Relaxed crystal structures

Rb2Ag2SiS4 (Fddd), relaxed in r2SCAN+rVV10:
{"group": "Fddd", "origin": 1, "cell": {"a": 6.28, "b": 13.417, "c": 21.76}, "sites": [["Si", "8a", 0, 0, 0], ["Rb", "16g", 0, 0, 0.1857], ["Ag", "16g", 0, 0, 0.5692], ["S", "32h", 0.8135, 0.0978, 0.0567]]}

Ba2Ag2PdS4 (C2/m), relaxed in r2SCAN+rVV10:
{"group": "C2/m", "cell": {"a": 10.394, "b": 7.298, "c": 6.759, "beta": 90.1}, "sites": [["Pd", "2a", 0, 0, 0], ["Ba", "4i", 0.3444, 0, 0.1654], ["Ag", "4h", 0, 0.1955, 0.5], ["S", "8j", 0.097, 0.2366, 0.192]]}
